Relaxed structures from a DFT study of the reaction H* + H* → H2(g) (recombinative desorption) with one atom from each of two neighbouring top atoms that aren't dimerised (GeH-H and GeH-H) on H-covered Si(001)-2×1, with its top two layers of Ge

They can include metastable forms and reference structures, such as a clean host or a free molecule. Learned potentials proposed many of the starting structures, and made any amorphous part.

A slab (Ge32H50Si80), relaxed in r2SCAN+rVV10 with the first 64 atoms held:
162
Lattice="15.3748 0 0 0 15.3748 0 0 0 30" pbc="T T F"
H 1.922 0.789 6
H 5.766 0.789 6
H 9.609 0.789 6
H 13.453 0.789 6
H 1.922 3.055 6
H 5.766 3.055 6
H 9.609 3.055 6
H 13.453 3.055 6
H 1.922 4.633 6
H 5.766 4.633 6
H 9.609 4.633 6
H 13.453 4.633 6
H 1.922 6.899 6
H 5.766 6.899 6
H 9.609 6.899 6
H 13.453 6.899 6
H 1.922 8.476 6
H 5.766 8.476 6
H 9.609 8.476 6
H 13.453 8.476 6
H 1.922 10.742 6
H 5.766 10.742 6
H 9.609 10.742 6
H 13.453 10.742 6
H 1.922 12.32 6
H 5.766 12.32 6
H 9.609 12.32 6
H 13.453 12.32 6
H 1.922 14.586 6
H 5.766 14.586 6
H 9.609 14.586 6
H 13.453 14.586 6
Si 1.922 1.922 6.968
Si 5.766 1.922 6.968
Si 9.609 1.922 6.968
Si 13.453 1.922 6.968
Si 1.922 5.766 6.968
Si 5.766 5.766 6.968
Si 9.609 5.766 6.968
Si 13.453 5.766 6.968
Si 1.922 9.609 6.968
Si 5.766 9.609 6.968
Si 9.609 9.609 6.968
Si 13.453 9.609 6.968
Si 1.922 13.453 6.968
Si 5.766 13.453 6.968
Si 9.609 13.453 6.968
Si 13.453 13.453 6.968
Si 0 1.922 8.327
Si 3.844 1.922 8.327
Si 7.687 1.922 8.327
Si 11.531 1.922 8.327
Si 0 5.766 8.327
Si 3.844 5.766 8.327
Si 7.687 5.766 8.327
Si 11.531 5.766 8.327
Si 0 9.609 8.327
Si 3.844 9.609 8.327
Si 7.687 9.609 8.327
Si 11.531 9.609 8.327
Si 0 13.453 8.327
Si 3.844 13.453 8.327
Si 7.687 13.453 8.327
Si 11.531 13.453 8.327
Si 3.87 0 9.685
Si 7.661 0 9.684
Si 11.557 0 9.684
Si 15.349 0 9.685
Si 3.863 3.84 9.676
Si 7.674 3.848 9.693
Si 11.545 3.848 9.693
Si 15.355 3.84 9.676
Si 3.869 7.687 9.683
Si 7.657 7.687 9.684
Si 11.562 7.687 9.684
Si 15.35 7.687 9.683
Si 3.864 11.535 9.676
Si 7.674 11.527 9.693
Si 11.545 11.527 9.693
Si 15.355 11.535 9.676
Si 1.922 0 10.975
Si 9.609 0 10.974
Si 1.922 3.842 10.973
Si 9.609 3.879 11.021
Si 1.922 7.687 10.974
Si 9.609 7.687 10.968
Si 1.922 11.533 10.973
Si 9.61 11.496 11.02
Si 5.766 0 11.114
Si 13.453 0 11.113
Si 5.758 3.829 11.09
Si 13.46 3.829 11.09
Si 5.762 7.688 11.113
Si 13.456 7.687 11.112
Si 5.758 11.546 11.09
Si 13.461 11.546 11.09
Si 1.922 1.922 12.289
Si 9.609 1.925 12.292
Si 1.922 5.764 12.287
Si 1.922 9.611 12.286
Si 9.61 13.449 12.291
Si 1.923 13.453 12.29
Si 9.609 5.827 12.351
Si 9.609 9.548 12.352
Si 5.765 1.923 12.5
Si 13.453 1.922 12.5
Si 5.756 5.738 12.471
Si 13.463 5.738 12.471
Si 5.756 9.637 12.471
Si 13.463 9.637 12.471
Si 5.765 13.453 12.5
Si 13.453 13.452 12.5
Ge 0.084 1.923 13.8
Ge 3.759 1.923 13.8
Ge 7.772 1.924 13.803
Ge 11.446 1.924 13.801
Ge 0.08 5.761 13.791
Ge 3.764 5.761 13.792
Ge 7.729 5.763 13.809
Ge 11.49 5.764 13.808
Ge 0.08 9.614 13.791
Ge 3.764 9.614 13.791
Ge 7.729 9.611 13.809
Ge 11.489 9.611 13.808
Ge 0.085 13.453 13.801
Ge 3.76 13.452 13.801
Ge 7.773 13.452 13.801
Ge 11.446 13.451 13.802
Ge 0.685 0.001 15.123
Ge 3.16 0.001 15.123
Ge 8.371 -0.001 15.126
Ge 10.846 0 15.125
Ge 0.683 3.846 15.121
Ge 3.158 3.846 15.122
Ge 8.372 3.847 15.128
Ge 10.848 3.847 15.126
Ge 0.687 7.688 15.104
Ge 3.156 7.688 15.104
Ge 0.685 11.529 15.121
Ge 3.16 11.528 15.121
Ge 8.371 11.528 15.126
Ge 10.846 11.528 15.127
Ge 7.523 7.687 15.229
Ge 11.695 7.687 15.229
H 6.115 7.685 15.835
H 13.104 7.686 15.836
H 8.52 7.686 16.387
H 10.698 7.687 16.387
H 0.087 0.001 16.538
H 3.757 0.002 16.538
H 7.774 -0.001 16.54
H 11.443 0.001 16.54
H 0.083 3.847 16.535
H 3.757 3.848 16.536
H 7.78 3.84 16.545
H 11.442 3.839 16.542
H 0.113 7.688 16.527
H 3.73 7.69 16.528
H 0.086 11.526 16.535
H 3.758 11.527 16.536
H 7.778 11.538 16.543
H 11.438 11.536 16.544

A slab (Ge32H48Si80), relaxed in r2SCAN+rVV10 with the first 64 atoms held:
160
Lattice="15.3748 0 0 0 15.3748 0 0 0 30" pbc="T T F"
H 1.922 0.789 6
H 5.766 0.789 6
H 9.609 0.789 6
H 13.453 0.789 6
H 1.922 3.055 6
H 5.766 3.055 6
H 9.609 3.055 6
H 13.453 3.055 6
H 1.922 4.633 6
H 5.766 4.633 6
H 9.609 4.633 6
H 13.453 4.633 6
H 1.922 6.899 6
H 5.766 6.899 6
H 9.609 6.899 6
H 13.453 6.899 6
H 1.922 8.476 6
H 5.766 8.476 6
H 9.609 8.476 6
H 13.453 8.476 6
H 1.922 10.742 6
H 5.766 10.742 6
H 9.609 10.742 6
H 13.453 10.742 6
H 1.922 12.32 6
H 5.766 12.32 6
H 9.609 12.32 6
H 13.453 12.32 6
H 1.922 14.586 6
H 5.766 14.586 6
H 9.609 14.586 6
H 13.453 14.586 6
Si 1.922 1.922 6.968
Si 5.766 1.922 6.968
Si 9.609 1.922 6.968
Si 13.453 1.922 6.968
Si 1.922 5.766 6.968
Si 5.766 5.766 6.968
Si 9.609 5.766 6.968
Si 13.453 5.766 6.968
Si 1.922 9.609 6.968
Si 5.766 9.609 6.968
Si 9.609 9.609 6.968
Si 13.453 9.609 6.968
Si 1.922 13.453 6.968
Si 5.766 13.453 6.968
Si 9.609 13.453 6.968
Si 13.453 13.453 6.968
Si 0 1.922 8.327
Si 3.844 1.922 8.327
Si 7.687 1.922 8.327
Si 11.531 1.922 8.327
Si 0 5.766 8.327
Si 3.844 5.766 8.327
Si 7.687 5.766 8.327
Si 11.531 5.766 8.327
Si 0 9.609 8.327
Si 3.844 9.609 8.327
Si 7.687 9.609 8.327
Si 11.531 9.609 8.327
Si 0 13.453 8.327
Si 3.844 13.453 8.327
Si 7.687 13.453 8.327
Si 11.531 13.453 8.327
Si 3.869 0 9.684
Si 7.662 0 9.684
Si 11.557 0 9.684
Si 15.349 0 9.684
Si 3.869 3.844 9.684
Si 7.662 3.844 9.684
Si 11.556 3.844 9.684
Si 15.349 3.844 9.684
Si 3.869 7.687 9.684
Si 7.662 7.687 9.684
Si 11.556 7.687 9.684
Si 15.349 7.687 9.684
Si 3.869 11.531 9.684
Si 7.662 11.531 9.684
Si 11.556 11.531 9.684
Si 15.349 11.531 9.684
Si 1.922 0 10.975
Si 9.609 0 10.975
Si 1.922 3.844 10.975
Si 9.609 3.844 10.975
Si 1.922 7.687 10.975
Si 9.609 7.687 10.975
Si 1.922 11.531 10.975
Si 9.609 11.531 10.975
Si 5.766 0 11.112
Si 13.453 0 11.111
Si 5.766 3.844 11.111
Si 13.453 3.844 11.111
Si 5.766 7.687 11.112
Si 13.453 7.687 11.111
Si 5.766 11.531 11.111
Si 13.453 11.531 11.111
Si 1.922 1.922 12.289
Si 9.609 1.922 12.29
Si 1.922 5.766 12.29
Si 9.609 5.766 12.289
Si 1.922 9.609 12.289
Si 9.609 9.609 12.29
Si 1.922 13.453 12.29
Si 9.609 13.453 12.289
Si 5.765 1.922 12.501
Si 13.453 1.922 12.501
Si 5.766 5.765 12.501
Si 13.453 5.766 12.501
Si 5.765 9.609 12.501
Si 13.453 9.609 12.501
Si 5.765 13.453 12.501
Si 13.453 13.453 12.501
Ge 0.084 1.922 13.8
Ge 3.759 1.922 13.801
Ge 7.771 1.923 13.802
Ge 11.447 1.922 13.8
Ge 0.084 5.765 13.8
Ge 3.76 5.766 13.801
Ge 7.772 5.766 13.801
Ge 11.447 5.766 13.8
Ge 0.084 9.609 13.8
Ge 3.759 9.61 13.8
Ge 7.771 9.609 13.802
Ge 11.447 9.609 13.801
Ge 0.084 13.453 13.801
Ge 3.76 13.453 13.802
Ge 7.771 13.453 13.8
Ge 11.447 13.453 13.801
Ge 0.685 0 15.124
Ge 3.16 0 15.125
Ge 8.371 0 15.124
Ge 10.846 0 15.123
Ge 0.683 3.844 15.123
Ge 3.158 3.844 15.124
Ge 8.372 3.844 15.125
Ge 10.847 3.844 15.123
Ge 0.684 7.687 15.123
Ge 3.159 7.688 15.123
Ge 8.371 7.687 15.125
Ge 10.847 7.687 15.125
Ge 0.685 11.531 15.124
Ge 3.16 11.531 15.124
Ge 8.371 11.532 15.124
Ge 10.846 11.531 15.123
H 0.087 0 16.539
H 3.758 0.002 16.539
H 11.442 0.001 16.538
H 0.084 3.843 16.537
H 3.755 3.843 16.539
H 7.776 3.846 16.54
H 11.445 3.844 16.537
H 0.087 7.687 16.538
H 3.757 7.69 16.538
H 7.774 7.685 16.539
H 11.444 7.686 16.539
H 0.088 11.53 16.538
H 3.756 11.531 16.539
H 7.774 11.533 16.538
H 11.443 11.531 16.538
H 7.774 15.373 16.538
